Relaxed structures from a DFT study of these cases:
- a 2-atom Sb cluster on Si(111), with one CH3 on each top Si atom
- a single Sb adatom on Si(111), with one CH3 on each top Si atom
- a 3-atom Sb cluster on Si(111), with one CH3 on each top Si atom
- a 4-atom Sb cluster on Si(111), with one CH3 on each top Si atom
- a 5-atom Sb cluster on Si(111), with one CH3 on each top Si atom
- a 6-atom Sb cluster on Si(111), with one CH3 on each top Si atom

They can include metastable forms and reference structures, such as a clean host or a free molecule. Learned potentials proposed many of the starting structures, and made any amorphous part.

A slab (C9H36Sb3Si54, net moment 1 μB), relaxed in r2SCAN+rVV10 with the first 27 atoms held:
102
Lattice="11.531 0 0 -5.7655 9.9861 0 0 0 29.4" pbc="T T F"
H 1.919 1.111 2
H 5.762 1.111 2
H 9.606 1.111 2
H -0.003 4.44 2
H 3.841 4.44 2
H 7.684 4.44 2
H -1.925 7.769 2
H 1.919 7.769 2
H 5.762 7.769 2
Si 1.919 1.111 3.496
Si 5.762 1.111 3.496
Si 9.606 1.111 3.496
Si -0.003 4.44 3.496
Si 3.841 4.44 3.496
Si 7.684 4.44 3.496
Si -1.925 7.769 3.496
Si 1.919 7.769 3.496
Si 5.762 7.769 3.496
Si 3.841 0.002 4.28
Si 7.684 0.002 4.28
Si 11.528 0.002 4.28
Si 1.919 3.33 4.28
Si 5.762 3.33 4.28
Si 9.606 3.33 4.28
Si -0.003 6.659 4.28
Si 3.841 6.659 4.28
Si 7.684 6.659 4.28
Si 3.84 0.002 6.629
Si 7.684 0.002 6.628
Si 11.527 0.002 6.629
Si 1.919 3.33 6.629
Si 5.761 3.33 6.629
Si 9.606 3.33 6.628
Si -0.003 6.659 6.629
Si 3.84 6.659 6.628
Si 7.684 6.659 6.629
Si -0.003 2.221 7.41
Si 3.84 2.221 7.413
Si 7.683 2.221 7.41
Si -1.925 5.55 7.411
Si 1.918 5.55 7.412
Si 5.761 5.55 7.411
Si -3.847 8.879 7.412
Si -0.003 8.879 7.412
Si 3.84 8.878 7.412
Si -0.003 2.221 9.76
Si 3.84 2.221 9.764
Si 7.683 2.22 9.759
Si -1.925 5.55 9.76
Si 1.918 5.55 9.762
Si 5.76 5.551 9.761
Si -3.848 8.88 9.762
Si -0.003 8.88 9.762
Si 3.84 8.876 9.762
Si 9.606 1.111 10.544
Si -0.004 4.44 10.549
Si 7.681 4.441 10.543
Si -1.926 7.77 10.546
Si 1.918 1.112 10.552
Si 5.763 1.112 10.553
Si 3.839 4.44 10.552
Si 1.918 7.768 10.552
Si 5.762 7.769 10.552
C 9.604 1.119 12.45
C 7.678 4.442 12.449
C 1.915 1.112 12.458
C 5.766 1.112 12.459
C -0.008 4.437 12.455
C 3.838 4.439 12.458
C -1.921 7.765 12.452
C 1.917 7.769 12.459
C 5.762 7.77 12.458
H 6.382 0.3 12.849
H 0.902 0.993 12.847
H 8.592 1 12.841
H 10.001 2.062 12.832
H 4.452 3.627 12.85
H 8.294 3.632 12.843
H -1.022 4.319 12.843
H 2.826 4.314 12.847
H 6.667 4.317 12.843
H 8.075 5.382 12.838
H -1.298 6.954 12.834
H -2.93 7.627 12.847
H 0.905 7.647 12.85
H 4.752 7.636 12.849
H -1.531 8.704 12.849
H 6.15 8.712 12.848
H 2.523 0.294 12.851
H 10.218 0.31 12.85
H 4.755 0.984 12.852
H 2.317 2.048 12.85
H 6.162 2.051 12.851
H 0.596 3.618 12.85
H 0.393 5.372 12.85
H 4.234 5.378 12.85
H 2.528 6.953 12.85
H 6.384 6.963 12.852
H 2.317 8.706 12.85
Sb -2.012 5.634 15.886
Sb 9.132 2.8 15.998
Sb 8.641 4.404 18.124

A slab (C9H36Sb3Si54, net moment 1 μB), relaxed in PBEsol with the first 27 atoms held:
102
Lattice="11.531 0 0 -5.7655 9.9861 0 0 0 29.4" pbc="T T F"
H 1.919 1.111 2
H 5.762 1.111 2
H 9.606 1.111 2
H -0.003 4.44 2
H 3.841 4.44 2
H 7.684 4.44 2
H -1.925 7.769 2
H 1.919 7.769 2
H 5.762 7.769 2
Si 1.919 1.111 3.496
Si 5.762 1.111 3.496
Si 9.606 1.111 3.496
Si -0.003 4.44 3.496
Si 3.841 4.44 3.496
Si 7.684 4.44 3.496
Si -1.925 7.769 3.496
Si 1.919 7.769 3.496
Si 5.762 7.769 3.496
Si 3.841 0.002 4.28
Si 7.684 0.002 4.28
Si 11.528 0.002 4.28
Si 1.919 3.33 4.28
Si 5.762 3.33 4.28
Si 9.606 3.33 4.28
Si -0.003 6.659 4.28
Si 3.841 6.659 4.28
Si 7.684 6.659 4.28
Si 3.841 0.002 6.625
Si 7.684 0.001 6.625
Si 11.528 0.001 6.625
Si 1.919 3.33 6.625
Si 5.763 3.33 6.625
Si 9.607 3.33 6.625
Si -3.845 6.659 6.625
Si -0.002 6.658 6.625
Si 3.841 6.659 6.625
Si -0.003 2.22 7.406
Si 3.842 2.221 7.405
Si 7.685 2.22 7.407
Si -1.924 5.549 7.407
Si 1.92 5.548 7.406
Si 5.764 5.549 7.405
Si -3.846 8.878 7.405
Si -0.003 8.877 7.406
Si 3.84 8.878 7.406
Si -0.001 2.22 9.754
Si 3.844 2.221 9.751
Si 7.686 2.22 9.754
Si -1.922 5.548 9.754
Si 1.92 5.547 9.752
Si 5.765 5.547 9.752
Si -3.842 8.878 9.752
Si -0.001 8.877 9.752
Si 3.84 8.878 9.754
Si 1.922 1.112 10.538
Si 5.764 1.11 10.541
Si 9.608 1.111 10.544
Si -0.001 4.438 10.545
Si 3.843 4.439 10.541
Si 7.687 4.439 10.542
Si -1.922 7.768 10.542
Si 1.919 7.766 10.541
Si 5.765 7.767 10.532
C 1.922 1.123 12.441
C 5.758 1.108 12.448
C 9.603 1.112 12.45
C 0.006 4.439 12.45
C 3.849 4.438 12.446
C 7.689 4.438 12.447
C -1.925 7.768 12.447
C 1.913 7.761 12.444
C 5.765 7.766 12.441
H 1.264 0.335 12.844
H 5.104 0.309 12.836
H 8.952 0.309 12.837
H 6.773 0.94 12.845
H 2.937 0.955 12.838
H 1.561 2.091 12.823
H 5.392 2.07 12.842
H 9.231 2.071 12.846
H 3.205 3.635 12.84
H 7.046 3.633 12.839
H 1.028 4.297 12.836
H 4.868 4.279 12.834
H 8.708 4.281 12.838
H -0.376 5.395 12.842
H 3.478 5.398 12.841
H 7.315 5.397 12.84
H -2.57 6.964 12.837
H 1.265 6.959 12.833
H 5.116 6.961 12.825
H -0.908 7.611 12.841
H 2.928 7.602 12.845
H 6.784 7.609 12.832
H -2.299 8.728 12.839
H 1.543 8.721 12.84
H 5.39 8.727 12.829
H 10.617 0.949 12.85
H -0.623 3.628 12.853
Sb 5.419 7.968 16.047
Sb 3.186 9.46 16.139
Sb 0.017 0.654 16.249

A slab (C9H36Sb3Si54, net moment 1 μB), relaxed in rev-vdW-DF2 with the first 27 atoms held:
102
Lattice="11.531 0 0 -5.7655 9.9861 0 0 0 29.4" pbc="T T F"
H 1.919 1.111 2
H 5.762 1.111 2
H 9.606 1.111 2
H -0.003 4.44 2
H 3.841 4.44 2
H 7.684 4.44 2
H -1.925 7.769 2
H 1.919 7.769 2
H 5.762 7.769 2
Si 1.919 1.111 3.496
Si 5.762 1.111 3.496
Si 9.606 1.111 3.496
Si -0.003 4.44 3.496
Si 3.841 4.44 3.496
Si 7.684 4.44 3.496
Si -1.925 7.769 3.496
Si 1.919 7.769 3.496
Si 5.762 7.769 3.496
Si 3.841 0.002 4.28
Si 7.684 0.002 4.28
Si 11.528 0.002 4.28
Si 1.919 3.33 4.28
Si 5.762 3.33 4.28
Si 9.606 3.33 4.28
Si -0.003 6.659 4.28
Si 3.841 6.659 4.28
Si 7.684 6.659 4.28
Si 3.84 0.003 6.637
Si 7.682 0.003 6.636
Si 11.527 0.002 6.636
Si 1.92 3.331 6.635
Si 5.76 3.332 6.635
Si 9.605 3.332 6.636
Si -0.004 6.66 6.637
Si 3.839 6.659 6.636
Si 7.684 6.66 6.637
Si -0.003 2.223 7.424
Si 3.84 2.222 7.431
Si 7.682 2.223 7.426
Si 1.918 5.549 7.429
Si -1.925 5.551 7.43
Si 5.762 5.551 7.429
Si -3.847 8.879 7.428
Si -0.005 8.879 7.43
Si 3.838 8.878 7.424
Si -0.002 2.224 9.779
Si 3.841 2.223 9.789
Si 7.679 2.224 9.781
Si 1.917 5.55 9.786
Si -1.926 5.551 9.788
Si 5.761 5.55 9.787
Si -3.846 8.88 9.784
Si -0.006 8.88 9.787
Si 3.837 8.879 9.779
Si 1.918 1.113 10.579
Si 5.762 1.112 10.584
Si 9.604 1.116 10.562
Si -0.004 4.44 10.583
Si 3.839 4.442 10.585
Si 7.683 4.441 10.584
Si -1.927 7.77 10.585
Si 1.917 7.769 10.579
Si 5.76 7.772 10.574
C 1.911 1.116 12.495
C 5.767 1.111 12.501
C 9.6 1.122 12.475
C -0.005 4.435 12.501
C 3.84 4.444 12.503
C 7.683 4.442 12.502
C -1.932 7.774 12.502
C 1.917 7.768 12.494
C 5.749 7.783 12.493
H 1.299 0.293 12.89
H 5.134 0.302 12.892
H 8.987 0.298 12.868
H 2.928 1.001 12.897
H 6.785 0.967 12.89
H 10.618 1.005 12.872
H 1.499 2.056 12.887
H 5.383 2.065 12.892
H 9.191 2.063 12.87
H -0.612 3.607 12.894
H 3.234 3.618 12.899
H 7.081 3.613 12.898
H 1.014 4.322 12.897
H 4.86 4.331 12.897
H 8.703 4.336 12.898
H -0.417 5.373 12.898
H 3.428 5.383 12.897
H 7.266 5.38 12.895
H 1.304 6.947 12.891
H -2.543 6.95 12.897
H 5.137 6.958 12.886
H 2.935 7.649 12.891
H -0.915 7.66 12.901
H 6.765 7.677 12.9
H -2.343 8.715 12.894
H 1.514 8.71 12.891
H 5.33 8.727 12.871
Sb -0.257 0.907 16.243
Sb 2.847 9.767 16.2
Sb 5.071 8.207 16.272

A slab (C9H36Sb3Si54, net moment 1 μB), relaxed in PBEsol with the first 27 atoms held:
102
Lattice="11.531 0 0 -5.7655 9.9861 0 0 0 29.4" pbc="T T F"
H 1.919 1.111 2
H 5.762 1.111 2
H 9.606 1.111 2
H -0.003 4.44 2
H 3.841 4.44 2
H 7.684 4.44 2
H -1.925 7.769 2
H 1.919 7.769 2
H 5.762 7.769 2
Si 1.919 1.111 3.496
Si 5.762 1.111 3.496
Si 9.606 1.111 3.496
Si -0.003 4.44 3.496
Si 3.841 4.44 3.496
Si 7.684 4.44 3.496
Si -1.925 7.769 3.496
Si 1.919 7.769 3.496
Si 5.762 7.769 3.496
Si 3.841 0.002 4.28
Si 7.684 0.002 4.28
Si 11.528 0.002 4.28
Si 1.919 3.33 4.28
Si 5.762 3.33 4.28
Si 9.606 3.33 4.28
Si -0.003 6.659 4.28
Si 3.841 6.659 4.28
Si 7.684 6.659 4.28
Si 3.841 0.002 6.625
Si 7.684 0.002 6.625
Si 11.528 0.002 6.625
Si 1.919 3.33 6.625
Si 5.762 3.33 6.625
Si 9.606 3.33 6.625
Si -0.003 6.659 6.625
Si 3.84 6.659 6.624
Si 7.684 6.659 6.625
Si -0.003 2.221 7.406
Si 3.841 2.221 7.407
Si 7.684 2.221 7.406
Si -1.925 5.549 7.407
Si 1.919 5.55 7.407
Si 5.762 5.55 7.406
Si -3.847 8.878 7.407
Si -0.003 8.878 7.407
Si 3.841 8.878 7.407
Si -0.003 2.221 9.752
Si 3.841 2.221 9.755
Si 7.684 2.221 9.752
Si -1.925 5.549 9.753
Si 1.918 5.549 9.754
Si 5.762 5.55 9.752
Si -3.847 8.879 9.753
Si -0.003 8.879 9.753
Si 3.841 8.878 9.754
Si 1.919 1.111 10.542
Si 5.763 1.112 10.543
Si 9.607 1.111 10.54
Si -0.003 4.439 10.543
Si 3.84 4.44 10.542
Si 7.683 4.44 10.541
Si -1.925 7.769 10.54
Si 1.918 7.768 10.542
Si 5.763 7.768 10.542
C 1.917 1.111 12.447
C 5.766 1.111 12.448
C 9.605 1.119 12.444
C -0.005 4.438 12.447
C 3.839 4.439 12.447
C 7.678 4.441 12.444
C -1.921 7.764 12.445
C 1.919 7.769 12.447
C 5.763 7.77 12.447
H 2.562 0.31 12.841
H 6.418 0.314 12.839
H 10.256 0.325 12.845
H 4.751 0.944 12.842
H 0.9 0.953 12.839
H 8.589 0.959 12.838
H 2.287 2.071 12.841
H 6.131 2.073 12.842
H 9.968 2.084 12.833
H 0.638 3.636 12.843
H 4.49 3.642 12.84
H 8.33 3.648 12.846
H -1.021 4.28 12.845
H 2.823 4.274 12.838
H 6.663 4.276 12.839
H 0.365 5.397 12.843
H 4.203 5.401 12.841
H 8.043 5.403 12.841
H -1.263 6.97 12.833
H 2.567 6.97 12.84
H 6.421 6.979 12.843
H -2.933 7.587 12.842
H 0.903 7.606 12.84
H 4.748 7.596 12.84
H -1.562 8.727 12.843
H 2.286 8.73 12.84
H 6.119 8.736 12.839
Sb -2.016 5.624 15.93
Sb 9.129 2.8 16.046
Sb 8.617 4.404 18.159

A slab (C9H36Sb3Si54, net moment 1 μB), relaxed in rev-vdW-DF2 with the first 27 atoms held:
102
Lattice="11.531 0 0 -5.7655 9.9861 0 0 0 29.4" pbc="T T F"
H 1.919 1.111 2
H 5.762 1.111 2
H 9.606 1.111 2
H -0.003 4.44 2
H 3.841 4.44 2
H 7.684 4.44 2
H -1.925 7.769 2
H 1.919 7.769 2
H 5.762 7.769 2
Si 1.919 1.111 3.496
Si 5.762 1.111 3.496
Si 9.606 1.111 3.496
Si -0.003 4.44 3.496
Si 3.841 4.44 3.496
Si 7.684 4.44 3.496
Si -1.925 7.769 3.496
Si 1.919 7.769 3.496
Si 5.762 7.769 3.496
Si 3.841 0.002 4.28
Si 7.684 0.002 4.28
Si 11.528 0.002 4.28
Si 1.919 3.33 4.28
Si 5.762 3.33 4.28
Si 9.606 3.33 4.28
Si -0.003 6.659 4.28
Si 3.841 6.659 4.28
Si 7.684 6.659 4.28
Si 3.841 0.002 6.637
Si 7.685 0.001 6.636
Si 11.528 0.001 6.636
Si 1.92 3.33 6.636
Si 5.762 3.33 6.636
Si 9.606 3.33 6.636
Si -0.003 6.659 6.636
Si 3.84 6.659 6.635
Si 7.684 6.659 6.636
Si -0.002 2.221 7.427
Si 3.841 2.221 7.431
Si 7.684 2.221 7.427
Si -1.925 5.55 7.427
Si 1.919 5.55 7.429
Si 5.761 5.55 7.428
Si -3.847 8.879 7.429
Si -0.002 8.879 7.429
Si 3.841 8.877 7.429
Si -0.002 2.22 9.783
Si 3.841 2.221 9.789
Si 7.684 2.22 9.783
Si -1.925 5.55 9.784
Si 1.919 5.55 9.786
Si 5.76 5.55 9.784
Si -3.848 8.879 9.786
Si -0.001 8.88 9.786
Si 3.841 8.876 9.786
Si 1.919 1.112 10.583
Si 5.764 1.112 10.584
Si 9.607 1.11 10.574
Si -0.003 4.439 10.578
Si 3.841 4.44 10.583
Si 7.682 4.44 10.573
Si -1.925 7.77 10.576
Si 1.919 7.768 10.583
Si 5.763 7.768 10.583
C 1.916 1.111 12.499
C 5.767 1.112 12.5
C 9.606 1.118 12.489
C -0.006 4.437 12.492
C 3.84 4.439 12.499
C 7.678 4.441 12.487
C -1.92 7.766 12.491
C 1.918 7.769 12.499
C 5.764 7.769 12.499
H 2.549 0.304 12.894
H 6.408 0.309 12.892
H 10.244 0.318 12.891
H 0.899 0.967 12.891
H 4.753 0.959 12.895
H 8.591 0.973 12.884
H 2.298 2.064 12.893
H 6.144 2.067 12.894
H 9.983 2.077 12.874
H 0.624 3.628 12.89
H 4.478 3.636 12.893
H 8.319 3.641 12.885
H -1.023 4.292 12.885
H 2.824 4.288 12.891
H 6.663 4.29 12.884
H 0.375 5.388 12.89
H 4.216 5.394 12.893
H 8.054 5.397 12.881
H -1.273 6.965 12.877
H 2.554 6.963 12.893
H 6.41 6.971 12.894
H -2.932 7.602 12.889
H 0.903 7.621 12.893
H 4.75 7.61 12.893
H -1.55 8.721 12.89
H 2.298 8.723 12.893
H 6.133 8.728 12.892
Sb -2.017 5.64 16.01
Sb 9.118 2.788 16.119
Sb 8.597 4.405 18.243

A slab (C9H36Sb4Si54), relaxed in r2SCAN+rVV10 with the first 27 atoms held:
103
Lattice="11.531 0 0 -5.7655 9.9861 0 0 0 29.4" pbc="T T F"
H 1.919 1.111 2
H 5.762 1.111 2
H 9.606 1.111 2
H -0.003 4.44 2
H 3.841 4.44 2
H 7.684 4.44 2
H -1.925 7.769 2
H 1.919 7.769 2
H 5.762 7.769 2
Si 1.919 1.111 3.496
Si 5.762 1.111 3.496
Si 9.606 1.111 3.496
Si -0.003 4.44 3.496
Si 3.841 4.44 3.496
Si 7.684 4.44 3.496
Si -1.925 7.769 3.496
Si 1.919 7.769 3.496
Si 5.762 7.769 3.496
Si 3.841 0.002 4.28
Si 7.684 0.002 4.28
Si 11.528 0.002 4.28
Si 1.919 3.33 4.28
Si 5.762 3.33 4.28
Si 9.606 3.33 4.28
Si -0.003 6.659 4.28
Si 3.841 6.659 4.28
Si 7.684 6.659 4.28
Si 3.84 -0.001 6.627
Si 7.684 0.002 6.629
Si 11.529 0.002 6.629
Si 1.918 3.33 6.627
Si 5.763 3.33 6.628
Si 9.607 3.33 6.629
Si -3.845 6.66 6.628
Si -0.005 6.66 6.627
Si 3.841 6.66 6.628
Si -0.003 2.221 7.414
Si 3.84 2.218 7.406
Si 7.685 2.221 7.413
Si -1.925 5.549 7.414
Si 1.917 5.551 7.407
Si 5.764 5.551 7.407
Si -3.847 8.878 7.416
Si -0.003 8.878 7.412
Si 3.842 8.879 7.413
Si -0.003 2.22 9.765
Si 3.84 2.217 9.753
Si 7.685 2.221 9.762
Si -1.924 5.55 9.765
Si 1.915 5.553 9.754
Si 5.767 5.552 9.754
Si -3.847 8.879 9.767
Si -0.004 8.878 9.762
Si 3.842 8.88 9.762
Si 5.761 1.112 10.548
Si 3.841 4.44 10.522
Si 1.919 7.77 10.548
Si 1.92 1.113 10.556
Si 9.606 1.112 10.555
Si -0.001 4.44 10.552
Si 7.684 4.441 10.551
Si -1.924 7.769 10.555
Si 5.761 7.768 10.555
C 3.839 4.433 12.422
C 1.925 1.116 12.463
C 5.76 1.117 12.455
C 9.605 1.113 12.461
C 0.006 4.443 12.46
C 7.674 4.443 12.458
C -1.922 7.77 12.462
C 1.926 7.764 12.454
C 5.757 7.758 12.463
H 4.747 1.013 12.849
H 6.173 2.052 12.84
H 4.45 3.614 12.808
H 2.828 4.304 12.813
H 6.657 4.334 12.84
H 0.417 5.378 12.846
H 4.238 5.365 12.828
H 2.537 6.943 12.835
H 2.334 8.696 12.85
H 2.528 0.295 12.855
H 6.362 0.298 12.852
H 10.211 0.293 12.853
H 0.913 1.005 12.857
H 8.593 1 12.852
H 2.336 2.05 12.854
H 10.013 2.047 12.851
H 0.613 3.624 12.851
H 8.271 3.62 12.856
H -1.006 4.332 12.856
H 8.082 5.376 12.852
H 6.361 6.936 12.851
H -1.313 6.952 12.853
H 0.917 7.643 12.852
H 4.744 7.64 12.851
H -2.934 7.653 12.854
H -1.516 8.705 12.852
H 6.163 8.69 12.861
Sb 5.432 3.416 15.865
Sb 2.257 5.525 15.859
Sb 2.794 2.892 16.537
Sb 4.904 6.065 16.485

A slab (C9H36Sb4Si54), relaxed in r2SCAN+rVV10 with the first 27 atoms held:
103
Lattice="11.531 0 0 -5.7655 9.9861 0 0 0 29.4" pbc="T T F"
H 1.919 1.111 2
H 5.762 1.111 2
H 9.606 1.111 2
H -0.003 4.44 2
H 3.841 4.44 2
H 7.684 4.44 2
H -1.925 7.769 2
H 1.919 7.769 2
H 5.762 7.769 2
Si 1.919 1.111 3.496
Si 5.762 1.111 3.496
Si 9.606 1.111 3.496
Si -0.003 4.44 3.496
Si 3.841 4.44 3.496
Si 7.684 4.44 3.496
Si -1.925 7.769 3.496
Si 1.919 7.769 3.496
Si 5.762 7.769 3.496
Si 3.841 0.002 4.28
Si 7.684 0.002 4.28
Si 11.528 0.002 4.28
Si 1.919 3.33 4.28
Si 5.762 3.33 4.28
Si 9.606 3.33 4.28
Si -0.003 6.659 4.28
Si 3.841 6.659 4.28
Si 7.684 6.659 4.28
Si 3.841 0.001 6.629
Si 7.684 0 6.628
Si 11.528 0.002 6.629
Si 1.919 3.33 6.629
Si 5.762 3.33 6.628
Si 9.606 3.33 6.628
Si -0.002 6.66 6.627
Si 3.84 6.661 6.627
Si 7.684 6.66 6.627
Si -0.003 2.22 7.413
Si 3.84 2.22 7.413
Si 7.684 2.218 7.408
Si -1.924 5.551 7.407
Si 1.919 5.55 7.411
Si 5.761 5.551 7.407
Si -3.847 8.879 7.413
Si -0.003 8.879 7.415
Si 3.841 8.879 7.415
Si -0.003 2.22 9.762
Si 3.841 2.219 9.763
Si 7.684 2.218 9.756
Si -1.922 5.552 9.754
Si 1.92 5.552 9.76
Si 5.759 5.552 9.755
Si -3.846 8.878 9.764
Si -0.003 8.879 9.767
Si 3.84 8.881 9.766
Si -0.002 4.441 10.545
Si 3.84 4.439 10.547
Si 7.684 4.441 10.526
Si 1.919 1.111 10.554
Si 5.763 1.113 10.556
Si 9.605 1.115 10.555
Si -1.925 7.767 10.554
Si 1.919 7.769 10.555
Si 5.762 7.769 10.551
C 7.681 4.431 12.428
C 1.917 1.111 12.461
C 5.763 1.115 12.463
C 9.602 1.12 12.462
C -0.011 4.443 12.45
C 3.842 4.442 12.453
C -1.931 7.757 12.461
C 1.919 7.768 12.461
C 5.768 7.762 12.458
H 0.903 0.999 12.85
H 4.453 3.627 12.847
H 8.293 3.614 12.815
H -1.029 4.33 12.829
H 2.831 4.327 12.848
H 6.669 4.3 12.817
H 0.391 5.377 12.847
H 4.248 5.38 12.838
H 8.076 5.365 12.833
H 6.38 6.942 12.84
H -2.945 7.637 12.848
H 2.52 0.29 12.853
H 6.367 0.295 12.855
H 10.203 0.299 12.857
H 4.75 1.002 12.854
H 8.588 1.013 12.853
H 2.325 2.044 12.852
H 6.171 2.049 12.856
H 10.014 2.054 12.851
H 0.586 3.622 12.85
H -1.328 6.935 12.851
H 2.526 6.951 12.852
H 4.758 7.638 12.853
H 0.906 7.651 12.852
H -1.528 8.689 12.861
H 2.323 8.704 12.852
H 6.173 8.695 12.854
Sb 5.871 5.383 15.835
Sb -2.114 4.005 15.906
Sb -3.196 6.503 16.428
Sb 6.951 2.947 16.594

A slab (C9H36Sb4Si54), relaxed in r2SCAN+rVV10 with the first 27 atoms held:
103
Lattice="11.531 0 0 -5.7655 9.9861 0 0 0 29.4" pbc="T T F"
H 1.919 1.111 2
H 5.762 1.111 2
H 9.606 1.111 2
H -0.003 4.44 2
H 3.841 4.44 2
H 7.684 4.44 2
H -1.925 7.769 2
H 1.919 7.769 2
H 5.762 7.769 2
Si 1.919 1.111 3.496
Si 5.762 1.111 3.496
Si 9.606 1.111 3.496
Si -0.003 4.44 3.496
Si 3.841 4.44 3.496
Si 7.684 4.44 3.496
Si -1.925 7.769 3.496
Si 1.919 7.769 3.496
Si 5.762 7.769 3.496
Si 3.841 0.002 4.28
Si 7.684 0.002 4.28
Si 11.528 0.002 4.28
Si 1.919 3.33 4.28
Si 5.762 3.33 4.28
Si 9.606 3.33 4.28
Si -0.003 6.659 4.28
Si 3.841 6.659 4.28
Si 7.684 6.659 4.28
Si 3.841 0.002 6.627
Si 7.685 0.002 6.628
Si 11.528 0.002 6.627
Si 1.919 3.332 6.627
Si 5.764 3.332 6.626
Si 9.604 3.332 6.626
Si -0.003 6.659 6.628
Si 3.841 6.66 6.628
Si 7.685 6.657 6.626
Si -0.005 2.223 7.407
Si 3.843 2.223 7.407
Si 7.685 2.221 7.415
Si -1.924 5.55 7.416
Si 1.919 5.55 7.415
Si 5.763 5.551 7.415
Si -3.846 8.876 7.407
Si -0.002 8.879 7.414
Si 3.841 8.879 7.415
Si -0.005 2.224 9.752
Si 3.847 2.223 9.751
Si 7.686 2.221 9.764
Si -1.923 5.549 9.766
Si 1.92 5.551 9.764
Si 5.764 5.552 9.765
Si -3.845 8.874 9.752
Si -0.001 8.878 9.762
Si 3.843 8.879 9.765
Si 1.921 1.112 10.519
Si 5.763 1.111 10.553
Si 9.609 1.113 10.555
Si 0 4.439 10.555
Si 3.842 4.44 10.552
Si 7.685 4.44 10.556
Si -1.924 7.77 10.552
Si 1.921 7.77 10.556
Si 5.766 7.771 10.557
C 1.921 1.113 12.418
C 5.754 1.123 12.461
C 9.612 1.119 12.462
C 0.001 4.434 12.463
C 3.837 4.438 12.459
C 7.679 4.443 12.463
C -1.926 7.78 12.459
C 1.918 7.777 12.461
C 5.771 7.78 12.464
H 1.291 0.315 12.813
H 2.929 0.968 12.811
H 5.289 2.036 12.838
H 1.544 2.059 12.811
H 9.223 2.062 12.85
H -0.603 3.61 12.85
H 3.219 3.627 12.848
H -2.317 8.724 12.843
H 1.519 8.717 12.847
H 5.192 0.275 12.86
H 8.991 0.312 12.856
H 10.622 0.987 12.854
H 6.768 1.072 12.861
H 7.061 3.632 12.852
H 1.013 4.321 12.856
H 4.847 4.31 12.853
H 8.689 4.316 12.858
H -0.41 5.365 12.857
H 3.441 5.377 12.85
H 7.283 5.383 12.85
H -2.547 6.974 12.855
H 1.305 6.965 12.856
H 5.167 6.962 12.86
H -0.916 7.652 12.852
H 2.929 7.657 12.854
H 6.785 7.67 12.854
H 5.364 8.716 12.853
Sb 3.636 2.022 15.921
Sb -3.568 9.585 16.016
Sb 0.82 2.06 16.076
Sb 2.344 1.241 18.31

A slab (C9H36Sb4Si54), relaxed in r2SCAN+rVV10 with the first 27 atoms held:
103
Lattice="11.531 0 0 -5.7655 9.9861 0 0 0 29.4" pbc="T T F"
H 1.919 1.111 2
H 5.762 1.111 2
H 9.606 1.111 2
H -0.003 4.44 2
H 3.841 4.44 2
H 7.684 4.44 2
H -1.925 7.769 2
H 1.919 7.769 2
H 5.762 7.769 2
Si 1.919 1.111 3.496
Si 5.762 1.111 3.496
Si 9.606 1.111 3.496
Si -0.003 4.44 3.496
Si 3.841 4.44 3.496
Si 7.684 4.44 3.496
Si -1.925 7.769 3.496
Si 1.919 7.769 3.496
Si 5.762 7.769 3.496
Si 3.841 0.002 4.28
Si 7.684 0.002 4.28
Si 11.528 0.002 4.28
Si 1.919 3.33 4.28
Si 5.762 3.33 4.28
Si 9.606 3.33 4.28
Si -0.003 6.659 4.28
Si 3.841 6.659 4.28
Si 7.684 6.659 4.28
Si 3.84 0.002 6.63
Si 7.683 0.002 6.628
Si 11.528 0.001 6.628
Si 1.92 3.332 6.627
Si 5.759 3.332 6.627
Si 9.606 3.332 6.628
Si -0.004 6.659 6.63
Si 3.84 6.657 6.628
Si 7.683 6.659 6.63
Si -0.001 2.223 7.406
Si 3.84 2.221 7.415
Si 7.681 2.223 7.406
Si 1.917 5.55 7.415
Si -1.926 5.55 7.414
Si 5.761 5.55 7.415
Si -3.848 8.879 7.414
Si -0.004 8.879 7.414
Si 3.839 8.876 7.406
Si 0 2.224 9.752
Si 3.84 2.221 9.766
Si 7.678 2.224 9.752
Si -1.927 5.55 9.765
Si 1.917 5.55 9.766
Si 5.761 5.551 9.766
Si -3.848 8.879 9.765
Si -0.004 8.879 9.765
Si 3.839 8.874 9.753
Si 9.604 1.112 10.515
Si 1.916 1.112 10.553
Si 5.763 1.112 10.553
Si -0.006 4.439 10.553
Si 3.839 4.441 10.555
Si 7.683 4.44 10.554
Si -1.926 7.769 10.554
Si 1.918 7.77 10.553
Si 5.76 7.771 10.553
C 9.603 1.115 12.413
C 1.909 1.114 12.46
C 5.771 1.117 12.46
C -0.009 4.429 12.46
C 3.836 4.439 12.461
C 7.681 4.436 12.46
C -1.926 7.77 12.46
C 1.92 7.773 12.46
C 5.75 7.777 12.459
H 10.248 0.329 12.809
H 8.598 0.95 12.806
H 0.897 0.984 12.848
H 6.161 2.062 12.844
H 9.961 2.069 12.805
H 0.596 3.606 12.846
H 6.668 4.316 12.85
H 4.738 7.635 12.842
H -1.535 8.711 12.85
H 2.525 0.304 12.855
H 6.396 0.313 12.853
H 4.763 0.983 12.857
H 2.3 2.055 12.852
H 4.455 3.629 12.852
H 8.29 3.62 12.854
H -1.021 4.312 12.851
H 2.825 4.306 12.85
H 0.399 5.361 12.858
H 4.226 5.38 12.854
H 8.082 5.372 12.854
H -1.307 6.961 12.852
H 2.533 6.96 12.853
H 6.375 6.976 12.858
H -2.937 7.639 12.851
H 0.909 7.65 12.852
H 2.317 8.712 12.851
H 6.127 8.723 12.852
Sb 8.153 1.827 16.003
Sb -0.563 1.994 15.993
Sb 3.94 9.459 15.993
Sb 9.617 1.093 18.305
